Relaxed crystal structures

TaCo2Zn (Fm-3m), relaxed in r2SCAN:
{"group": "Fm-3m", "cell": {"a": 5.904}, "sites": [["Ta", "4a", 0, 0, 0], ["Zn", "4b", 0.5, 0.5, 0.5], ["Co", "8c", 0.25, 0.25, 0.25]]}

PaCo2Zn (Fm-3m), relaxed in r2SCAN:
{"group": "Fm-3m", "cell": {"a": 6.285}, "sites": [["Pa", "4a", 0, 0, 0], ["Zn", "4b", 0.5, 0.5, 0.5], ["Co", "8c", 0.25, 0.25, 0.25]]}

VCo2Zn (Fm-3m), relaxed in r2SCAN:
{"group": "Fm-3m", "cell": {"a": 5.713}, "sites": [["V", "4a", 0, 0, 0], ["Zn", "4b", 0.5, 0.5, 0.5], ["Co", "8c", 0.25, 0.25, 0.25]]}

Co15Au5N4 (P-3m1), relaxed in r2SCAN:
{"group": "P-3m1", "cell": {"a": 5.374, "c": 10.992}, "sites": [["Au", "1a", 0, 0, 0], ["Au", "2d", "1/3", "2/3", 0.7981], ["Au", "2d", "1/3", "2/3", 0.4038], ["N", "2c", 0, 0, 0.3035], ["N", "2d", "1/3", "2/3", 0.1013], ["Co", "3e", 0.5, 0, 0], ["Co", "6i", 0.1674, 0.8326, 0.2027], ["Co", "6i", 0.1697, 0.8303, 0.5968]]}

Co45Pt15N8 (P-3m1), relaxed in r2SCAN:
{"group": "P-3m1", "cell": {"a": 5.256, "c": 32.177}, "sites": [["Pt", "1a", 0, 0, 0], ["Pt", "2d", "1/3", "2/3", 0.9323], ["Pt", "2d", "1/3", "2/3", 0.134], ["Pt", "2c", 0, 0, 0.2007], ["Pt", "2d", "1/3", "2/3", 0.7329], ["Pt", "2d", "1/3", "2/3", 0.3336], ["Pt", "2c", 0, 0, 0.4002], ["Pt", "2d", "1/3", "2/3", 0.5332], ["N", "2d", "1/3", "2/3", 0.0346], ["N", "2d", "1/3", "2/3", 0.833], ["N", "2c", 0, 0, 0.3003], ["N", "2d", "1/3", "2/3", 0.4334], ["Co", "3e", 0.5, 0, 0], ["Co", "6i", 0.1536, 0.8464, 0.0698], ["Co", "6i", 0.845, 0.155, 0.132], ["Co", "6i", 0.4909, 0.5091, 0.2025], ["Co", "6i", 0.1764, 0.8236, 0.2651], ["Co", "6i", 0.8241, 0.1759, 0.3355], ["Co", "6i", 0.5093, 0.4907, 0.3983], ["Co", "6i", 0.1573, 0.8427, 0.4686]]}

PaCo2Zn (P63/mmc), relaxed in r2SCAN:
{"group": "P6_3/mmc", "cell": {"a": 4.312, "c": 7.71}, "sites": [["Pa", "2c", "1/3", "2/3", 0.25], ["Zn", "2a", 0, 0, 0], ["Co", "4f", "1/3", "2/3", 0.5523]]}

WCo6Pt (Amm2), relaxed in r2SCAN:
{"group": "Amm2", "cell": {"a": 4.11, "b": 5.104, "c": 9.04}, "sites": [["W", "2a", 0, 0, 0], ["Co", "2a", 0, 0, 0.4732], ["Co", "2b", 0.5, 0, 0.1687], ["Co", "4d", 0, 0.2486, 0.2449], ["Co", "4e", 0.5, 0.2493, 0.3981], ["Pt", "2b", 0.5, 0, 0.6472]]}

WCo3 (P63/mmc), relaxed in r2SCAN:
{"group": "P6_3/mmc", "cell": {"a": 5.071, "c": 4.131}, "sites": [["W", "2c", "1/3", "2/3", 0.25], ["Co", "6h", 0.8373, 0.6746, 0.25]]}
